Relaxed structures: amorphous Hf57Al26Ba17 oxynitride with 9% N

A learned potential made each cell by melting and quenching, and DFT then relaxed it at 0 K.

A cell of the glass, with its volume free (Al10Ba6Hf22N6O56), relaxed in r2SCAN+rVV10:
100
Lattice="11.2968 0 0 0 11.2968 0 0 0 11.2968" pbc="T T T"
Hf 2.463 0.158 0.043
Hf 4.085 6.452 0.123
O 4.321 8.58 0.164
O 3.157 4.669 0.367
O 9.519 9.933 0.387
Hf 9.86 0.555 0.502
O 0.003 4.644 0.547
O 3.407 1.823 0.636
O 0.621 0.358 0.871
O 5.679 0.293 1.042
O 9.927 2.571 1.194
O 5.948 3.173 1.246
O 1.218 8.585 1.171
Hf 9.605 5.719 1.251
Hf 10.335 8.45 1.387
O 8.581 7.45 1.498
Al 4.837 1.786 1.602
O 2.797 10.714 1.871
O 3.565 6.793 2.049
Hf 3.329 8.782 2.199
Ba 1.827 4.763 2.497
Al 5.922 10.948 2.646
O 9.979 0.53 2.692
O 8.293 5.016 2.691
Hf 0.888 10.775 2.754
Al 9.658 2.256 2.877
N 10.841 6.393 2.868
Hf 6.737 3.77 3.013
O 5.009 9.47 2.979
N 10.639 9.413 3.19
O 7.481 10.523 3.25
O 5.166 1.209 3.264
O 7.984 2.281 3.558
O 2.076 9.078 3.852
O 10.293 3.336 4.076
O 5.337 4.479 4.052
Ba 6.671 7.629 4.085
O 0.991 0.697 4.222
Hf 9.177 10.525 4.288
Hf 9.8 5.33 4.35
Hf 0.055 8.019 4.562
O 9.522 7.222 5.181
O 8.035 4.632 5.304
O 9.642 0.82 5.558
Hf 8.544 2.584 5.584
O 4.583 8.6 5.739
Al 2.808 8.937 5.685
O 7.907 9.595 5.699
Ba 5.337 11.245 5.665
O 11.163 5.179 5.83
O 1.686 7.499 5.761
N 10.747 9.608 5.814
Hf 0.398 0.175 6.075
O 2.35 10.626 6.129
O 6.907 1.925 6.322
Ba 4.795 3.924 6.613
O 6.552 6.688 6.589
Hf 9.21 8.659 6.917
O 0.427 2.099 7.148
Al 5.126 7.618 7.189
O 9.247 3.469 7.269
Hf 7.913 5.41 7.299
O 4.028 6.253 7.277
Hf 11.251 4.035 7.408
O 4.074 0.836 7.678
Hf 2.179 6.827 7.671
O 2.905 8.752 7.712
O 1.797 4.835 7.83
N 8.926 6.91 8.113
O 0.666 11.156 8.088
Hf 2.626 10.666 8.245
Ba 8.302 0.678 8.368
O 9.02 9.724 8.488
O 6.82 4.383 8.606
O 0.41 7.543 8.557
O 5.421 8.388 8.746
Al 0.639 1.484 8.884
O 3.924 3.404 9.135
O 10.436 4.891 9.1
Al 10.332 6.629 9.207
Al 4.155 1.616 9.28
O 2.283 1.207 9.52
O 0.79 3.182 9.558
Hf 2.394 4.377 9.833
N 2.589 6.564 9.927
O 10.479 1.404 9.965
O 5.82 1.907 9.978
Al 5.025 9.49 10.04
O 4.074 10.98 9.956
O 1.813 9.863 10.083
O 6.586 10.327 10.129
Ba 7.804 8.153 10.275
Hf 6.586 3.915 10.526
Hf 1.194 8.006 10.461
Hf 10.323 3.469 10.643
Al 6.545 0.563 10.89
O 8.123 1.23 11.042
O 5.852 5.675 11
N 10.559 7.174 10.971
O 8.492 4.432 11.059

A cell of the glass, with its volume free (Al9Ba7Hf21N5O55), relaxed in r2SCAN+rVV10:
97
Lattice="11.1853 0 0 0 11.1853 0 0 0 11.1853" pbc="T T T"
Hf 0.571 6.345 0.016
O 1.731 9.882 0.066
O 7.333 5.698 0.574
O 9.429 10.313 0.57
Ba 4.219 5.724 0.959
Hf 8.996 4.279 1.089
Al 9.746 8.674 1.068
N 6.205 2.443 1.298
Hf 7.726 1.067 1.422
O 10.534 5.545 1.427
Al 4.571 11.164 1.423
O 1.811 6.416 1.503
O 9.25 2.445 1.639
O 1.27 2.951 1.598
O 6.278 10.708 1.574
O 8.303 8.041 1.874
Hf 1.793 9.597 2.017
Al 7.501 6.511 2.113
O 11.129 8.365 2.107
O 3.836 1.441 2.267
O 3.774 9.856 2.27
Al 2.143 1.835 2.555
O 1.414 0.204 2.712
O 5.907 6.901 2.672
Al 5.158 2.579 2.843
O 8.18 5.057 2.839
Hf 0.531 6.63 3.148
O 8.111 0.527 3.42
O 2.053 8.154 3.431
N 4.493 4.203 3.498
Ba 6.526 9.399 3.717
Ba 10.53 1.557 3.758
O 10.462 5.248 4.139
O 5.624 1.485 4.177
O 2.019 2.434 4.204
Hf 5.396 5.861 4.4
Al 8.727 4.764 4.556
O 1.91 5.667 4.569
O 8.583 3.019 4.764
O 4.452 7.557 4.865
Hf 3.018 3.968 5.006
O 7.304 5.931 4.999
Ba 3.415 0.247 5.056
Hf 7.365 1.504 5.155
O 0.344 7.454 5.2
Hf 2.523 7.711 5.293
O 0.167 0.392 6.041
Hf 11.178 5.693 6.036
O 4.486 5.125 6.112
O 3.591 2.65 6.42
O 9.257 5.15 6.364
O 2.439 9.352 6.389
N 8.271 0.092 6.464
O 6.596 2.667 6.667
O 5.41 10.627 6.719
O 1.35 4.375 6.858
Hf 7.869 6.654 6.859
N 8.951 8.414 6.854
O 6.246 7.912 7.09
Hf 10.139 10.546 7.1
O 2.746 6.978 7.326
Hf 7.222 9.782 7.425
Hf 5.08 3.532 7.551
Ba 1.367 1.841 7.773
O 6.395 5.374 7.786
O 11.184 6.381 8.001
Hf 4.804 6.807 8.066
O 0.205 9.231 8.209
Hf 2.186 8.816 8.346
Ba 8.518 2.481 8.388
Hf 1.889 5.475 8.514
Hf 4.632 10.957 8.573
O 4.576 1.796 8.653
O 3.786 4.953 8.657
Hf 9.937 7.912 8.706
O 2.529 10.816 8.726
O 10.213 0.536 8.78
O 4.205 8.742 8.767
O 8.389 6.591 8.868
O 8.739 9.588 9.139
O 6.442 10.496 9.121
O 6.186 3.519 9.518
Hf 7.153 5.291 9.795
O 1.832 7.165 9.763
O 5.551 6.644 9.938
Al 9.238 11 10.132
O 1.569 1.629 10.319
O 8.858 4.223 10.287
O 1.14 4.567 10.263
Al 2.404 0.107 10.469
O 8.042 1.02 10.584
Hf 5.053 2.274 10.717
N 4.233 0.286 10.832
O 10.258 7.714 10.787
Ba 6.533 8.865 10.949
Al 1.81 3.12 11.165
O 3.56 3.428 11.179

A cell of the glass, with its volume free (Al10Ba6Hf22N6O56), relaxed in r2SCAN+rVV10:
100
Lattice="11.2653 0 0 0 11.2653 0 0 0 11.2653" pbc="T T T"
O 1.659 0.44 0.013
Al 0.053 10.905 0.156
Al 8.478 2.44 0.326
N 0.194 6.343 0.533
Hf 2.825 9.92 0.464
O 5.462 5.164 0.702
Hf 9.613 5.281 0.694
O 0.672 9.38 0.725
O 3.098 2.355 0.869
O 2.725 5.031 0.876
Hf 0.998 2.241 1.055
O 7.922 1.097 1.332
O 10.739 0.642 1.427
N 8.395 3.8 1.524
Al 1.232 5.436 1.728
O 4.278 10.314 1.669
Hf 4.345 3.904 1.784
O 0.024 3.996 1.806
O 5.595 2.273 2.06
O 8.976 6.537 2.083
Al 9.211 0.25 2.234
O 8.786 9.87 2.448
O 1.18 1.939 3.01
Hf 7.388 2.541 2.982
Ba 10.716 8.209 2.956
O 1.464 6.479 3.058
O 6.174 4.605 3.261
Ba 3.682 0.96 3.367
Hf 7.915 5.523 3.391
Ba 6.592 9.265 3.481
N 3.406 4.145 3.58
N 9.168 1.361 3.683
Hf 10.784 2.886 3.726
O 8.925 4.04 4.166
O 0.168 10.323 4.425
O 3.338 9.86 4.523
O 6.219 2.398 4.704
O 0.551 4.281 4.655
O 7.802 7.007 4.685
Hf 1.954 5.726 4.842
Hf 4.917 4.266 4.939
Al 1.658 9.633 5.025
Hf 10.016 0.226 5.246
O 1.621 7.879 5.286
O 10.953 1.949 5.541
O 8.19 10.791 5.679
O 5.864 8.724 5.883
O 5.207 0.111 6.072
N 3.583 5.439 6.095
Al 5.766 1.77 6.258
O 6.271 5.219 6.252
Hf 4.106 9.623 6.414
O 4.582 3.005 6.625
Ba 9.806 4.493 6.559
O 1.995 10.386 6.6
Ba 1.854 2.889 6.703
O 0.83 5.768 6.652
Hf 7.045 7.093 6.656
O 10.654 8.397 6.865
Hf 6.923 10.454 7.184
Hf 1.175 7.604 7.288
O 7.985 8.727 7.523
O 10.574 11.201 7.491
O 6.877 1.608 7.599
O 3.18 8.224 7.614
Hf 4.679 5.081 7.781
O 8.489 6.196 7.77
Al 1.073 10.856 8.008
O 10.451 2.636 8.246
O 5.709 6.912 8.207
O 5.275 9.779 8.207
Hf 9.757 9.351 8.328
O 1.941 0.992 8.584
O 8.144 10.834 8.751
O 3.278 3.788 8.907
O 0.777 9.319 8.879
Hf 9.411 1.113 9.062
Al 6.333 2.521 9.073
O 6.172 4.27 9.084
O 1.275 6.537 9.127
Al 9.122 6.33 9.341
Hf 4.275 8.313 9.374
O 4.032 6.089 9.609
Al 10.927 3.415 9.732
O 9.952 7.852 9.699
O 4.958 1.719 9.792
O 10.066 4.914 9.824
Hf 2.986 1.954 9.988
O 7.757 2.052 10.025
O 3.804 10.267 10.136
O 10.264 10.866 10.067
Hf 2.31 5.153 10.179
N 1.299 3.318 10.426
Hf 6.092 6.029 10.393
Hf 0.62 7.845 10.565
O 8.086 6.122 10.741
O 5.755 8.008 10.693
O 10.103 2.268 10.83
O 2.692 8.075 10.866
Ba 6.192 10.883 10.978

A cell of the glass, with its volume free (Al11Ba7Hf21N5O58), relaxed in r2SCAN+rVV10:
102
Lattice="11.2165 0 0 0 11.2165 0 0 0 11.2165" pbc="T T T"
O 6.139 1.216 0.065
O 4.25 5.117 0.178
Hf 6.348 5.806 0.174
O 0.119 2.902 0.4
N 3.058 2.165 0.516
O 8.195 6.593 0.5
O 8.575 2.023 0.581
Hf 7.82 8.746 0.929
Ba 0.993 7.726 1.081
O 8.627 10.636 1.094
Hf 10.1 0.833 1.161
O 6.567 4.141 1.218
O 6.178 9.977 1.297
O 0.919 0.832 1.537
O 1.946 5.025 1.737
N 5.746 7.17 1.73
Hf 7.087 0.711 1.77
Ba 9.336 4.38 1.84
Al 3.731 1.253 2.025
Hf 1.531 3.067 2.02
Hf 3.74 5.886 2.011
O 3.628 10.735 2.192
Hf 4.704 9.066 2.466
O 5.342 1.65 2.638
O 3.182 7.699 2.62
O 8.517 8.157 2.775
O 7.739 2.303 3.035
O 9.913 0.834 3.141
Hf 6.135 3.553 3.118
O 4.314 4.518 3.221
O 0.17 8.675 3.17
O 2.735 2.046 3.287
O 0.203 3.326 3.456
O 7.563 5.089 3.634
Hf 6.823 7.113 3.594
O 7.424 11.151 3.739
O 10.302 5.851 3.88
Ba 1.077 10.969 3.895
N 5.896 8.95 4.101
Al 8.625 1.323 4.302
Hf 10.103 7.777 4.283
O 5.761 6.183 5.035
Ba 5.204 0.635 5.137
O 5.982 3.428 5.13
Hf 10.86 4.312 5.074
O 9.135 2.827 5.213
O 8.15 7.604 5.204
Hf 7.71 9.672 5.152
O 3.238 10.242 5.223
O 9.832 9.633 5.374
Ba 3.281 3.748 5.588
Hf 7.279 4.999 5.68
O 1.327 5.37 5.656
O 8.141 0.424 6.029
Ba 4.445 7.978 6.156
O 11.052 7.582 6.35
O 9.337 5.035 6.456
O 2.17 1.183 6.715
O 0.087 3.155 6.724
Al 2.561 10.691 6.738
Al 10.671 9.236 6.918
Al 1.064 6.472 6.987
O 6.758 9.386 6.965
Hf 9.107 2.702 7.28
O 7.256 3.67 7.305
O 1.067 9.889 7.293
O 6.955 6.333 7.393
O 10.325 0.943 7.462
Al 0.7 1.722 7.5
Al 8.765 0.069 7.735
O 4.175 5.111 7.702
O 2.436 7.221 7.852
O 3.658 9.965 7.912
Al 9.838 5.44 8.073
N 9.344 9.576 8.232
O 0.363 5.559 8.324
Hf 7.674 8.117 8.261
Hf 6.037 4.78 8.437
N 7.957 1.395 8.716
O 9.781 3.837 8.904
O 9.134 6.775 8.928
Hf 2.194 9.01 9.048
O 1.043 2.14 9.198
Hf 3.427 6.078 9.354
O 5.188 3.197 9.618
O 5.424 6.414 9.61
O 0.402 8.554 9.621
Hf 0.371 4.073 9.92
O 2.407 4.394 9.899
Al 10.278 9.63 9.878
Ba 5.267 10.565 9.902
O 7.368 4.578 9.987
O 7.108 8.644 10.063
Hf 7.268 2.487 10.251
O 2.513 10.607 10.273
O 3.047 7.761 10.391
Al 9.553 6.82 10.624
O 10.85 11.133 10.634
Al 3.815 3.467 10.714
Hf 1.524 0.964 10.803
O 10.78 5.646 11.007
O 9.659 8.525 11.143

A cell of the glass, with its volume free (Al10Ba6Hf22N6O56), relaxed in r2SCAN+rVV10:
100
Lattice="11.0997 0 0 0 11.0997 0 0 0 11.0997" pbc="T T T"
O 3.982 5.993 0.016
O 1.655 0.566 0.169
O 3.51 8.816 0.235
O 4.491 0.622 0.309
O 6.694 3.353 0.267
Ba 10.372 10.564 0.301
Al 9.916 6.964 1.39
O 2.872 2.908 1.507
Ba 5.956 9.547 1.508
Hf 2.937 0.888 1.584
O 10.202 5.28 1.654
O 6.422 5.511 1.824
O 8.892 2.646 2.029
Ba 2.229 7.365 1.959
O 8.276 10.406 2.133
O 10.835 8.309 2.225
Hf 6.999 3.602 2.29
O 8.502 7.449 2.321
O 6.575 1.555 2.548
O 1.76 10.843 2.895
O 0.591 2.517 3.042
Al 2.164 3.39 3.047
O 4.442 11.075 2.97
O 10.319 0.003 3.125
Hf 10.11 3.969 3.135
O 1.306 5.013 3.229
Hf 8.436 0.992 3.329
Hf 9.35 9.162 3.393
O 5.235 3.596 3.488
Hf 7.263 6.452 3.602
Al 0.583 0.877 3.698
O 3.056 1.788 3.841
O 3.587 8.678 3.768
N 8.005 4.478 3.894
O 7.168 8.67 3.941
Hf 5.14 1.598 4.006
O 5.267 6.47 4.085
O 9.479 2.342 4.522
Hf 2.987 10.459 4.472
O 2.792 3.927 4.697
O 10.399 5.136 4.897
O 8.574 10.661 4.904
Hf 4.57 4.785 5.033
Al 4.328 7.704 4.978
O 6.924 1.582 5.123
O 1.294 0.769 5.314
Hf 1.265 5.137 5.337
N 9.815 8.479 5.508
O 3.253 6.431 5.605
O 4.423 0.289 5.67
N 7.746 6.768 5.678
Hf 8.124 3.269 5.8
Hf 7.572 8.814 5.855
Hf 2.643 2.245 5.998
O 4.662 2.712 5.986
O 2.178 9.375 6.02
O 5.323 8.521 6.19
O 0.848 3.313 6.283
O 6.022 4.824 6.331
Hf 9.729 6.462 6.288
Al 9.018 0.191 6.524
N 0.772 6.726 6.637
Hf 0.417 8.977 6.724
O 9.26 1.913 6.947
Hf 5.95 0.916 6.97
O 8.617 4.792 7.131
Al 7.103 5.889 7.233
O 10.608 10.827 7.204
N 7.51 10.605 7.296
N 3.18 4.529 7.44
Hf 0.159 1.729 7.484
O 6.862 2.671 7.464
O 2.152 1.464 7.769
Hf 2.502 6.381 7.817
Hf 5.04 3.738 7.961
O 6.989 7.637 7.98
Al 5.397 8.457 7.953
O 9.593 7.042 8.339
O 4.842 1.609 8.538
O 3.965 7.65 8.633
O 0.744 8.756 8.717
O 6.286 5.212 8.751
O 5.501 9.973 8.821
Al 7.212 10.466 9.129
O 10.969 2.352 9.263
Al 11.076 7.289 9.336
Ba 2.894 10.52 9.317
O 1.283 6.106 9.405
Ba 8.714 3.432 9.534
Hf 8.092 7.458 9.797
O 7.267 0.934 9.925
O 4.677 3.667 9.989
Ba 1.998 3.611 10.229
O 8.142 9.431 10.17
Hf 5.609 1.87 10.445
Al 4.27 7.572 10.447
O 6.056 7.478 10.534
O 8.004 5.73 10.694
O 10.11 7.547 10.813
Hf 5.92 5.302 10.892

A cell of the glass, with its volume free (Al9Ba7Hf21N5O55), relaxed in r2SCAN+rVV10:
97
Lattice="11.1033 0 0 0 11.1033 0 0 0 11.1033" pbc="T T T"
O 10.973 6.422 0.137
O 6.699 9.276 0.136
O 7.337 6.581 0.197
O 4.651 3.83 0.302
N 4.469 7.685 0.477
O 3.529 10.316 0.502
O 1.041 4.189 0.631
O 10.655 1.605 0.659
O 2.452 2.097 0.818
Al 7.752 4.877 0.829
Al 6.236 7.816 1.03
Ba 9.37 8.468 0.971
O 7.912 1.075 1.215
N 9.494 4.494 1.399
Ba 4.914 1.226 1.689
Hf 3.023 8.777 1.735
O 1.1 9.572 1.79
Hf 0.823 2.511 1.977
Hf 0.63 5.902 2.058
O 2.275 6.93 2.111
O 6.98 4.976 2.386
O 6.655 8.059 2.692
Ba 4.435 5.194 2.878
O 9.476 10.255 2.93
O 10.233 6.691 3.049
Hf 8.423 0.992 3.095
O 1.788 1.058 3.07
O 1.306 4.183 3.149
O 4.121 9.454 3.203
Hf 0.327 10.785 3.2
Hf 8.814 4.812 3.353
O 10.438 1.595 3.468
O 4.671 2.753 3.776
O 6.594 0.65 3.918
Al 5.514 8.593 3.896
N 8.1 2.914 3.986
O 4.68 7.23 4.662
O 10.261 4.242 4.769
O 8.161 6.095 4.812
Ba 9.137 8.415 4.823
Hf 6.239 2.709 4.89
O 1.743 6.31 4.851
O 0.663 10.085 4.974
Hf 1.112 4.464 5.234
O 6.491 9.417 5.182
Ba 3.017 1.141 5.339
O 8.719 0.531 5.375
Hf 9.668 2.371 5.505
Al 7.023 0.014 5.602
Hf 3.066 7.377 5.817
O 0.645 2.446 5.95
N 5.698 4.457 5.945
O 2.851 3.766 6.191
O 5.843 1.246 6.325
Hf 7.411 5.377 6.42
O 3.98 9.188 6.356
O 8.258 3.483 6.622
Al 0.732 9.893 6.689
O 1.676 8.424 6.988
O 6.999 7.278 7.121
Hf 5.864 8.967 7.138
O 0.52 4.924 7.174
Hf 4.257 4.481 7.344
O 3.664 6.417 7.438
O 10.296 9.618 7.416
N 7.232 10.441 7.553
O 1.856 10.922 7.572
O 9.929 2.05 7.684
Al 3.04 9.631 7.83
Hf 0.502 3.094 7.942
O 4.636 10.474 8.333
O 8.265 5.374 8.366
Hf 6.166 0.932 8.485
O 6.459 2.928 8.493
Hf 8.487 3.242 8.68
Ba 0.257 6.914 8.694
Hf 8.939 10.14 8.707
O 4.119 3.284 8.97
O 5.599 8.127 9.03
O 5.502 5.527 9.199
Hf 7.263 6.865 9.235
O 1.703 2.436 9.296
O 8.732 8.237 9.287
O 3.012 8.676 9.343
O 8.24 1.184 9.45
O 10.311 3.962 9.475
Hf 3.931 6.874 9.739
Al 5.671 3.833 9.922
O 2.512 5.527 9.875
O 5.571 0.6 10.32
Ba 1.39 0.119 10.438
Hf 4.965 9.745 10.35
O 7.39 3.896 10.536
O 9.828 10.528 10.474
Hf 2.778 3.586 10.583
Al 9.118 0.958 11.084
Al 10.565 4.658 11.061
